Relaxed crystal structures

MgZr8 (Cmcm), relaxed in PBEsol:
{"group": "Cmcm", "cell": {"a": 9.486, "b": 16.499, "c": 5.12}, "sites": [["Mg", "4c", 0, 0.7778, 0.25], ["Zr", "4c", 0, 0.1127, 0.25], ["Zr", "4c", 0, 0.4448, 0.25], ["Zr", "8g", 0.3346, 0.1107, 0.25], ["Zr", "8g", 0.3333, 0.4439, 0.25], ["Zr", "8g", 0.3328, 0.78, 0.25]]}

Zr6AuIn (Pm-3), relaxed in r2SCAN:
{"group": "Pm-3", "cell": {"a": 5.565}, "sites": [["Zr", "6f", 0.2454, 0, 0.5], ["Au", "1a", 0, 0, 0], ["In", "1b", 0.5, 0.5, 0.5]]}
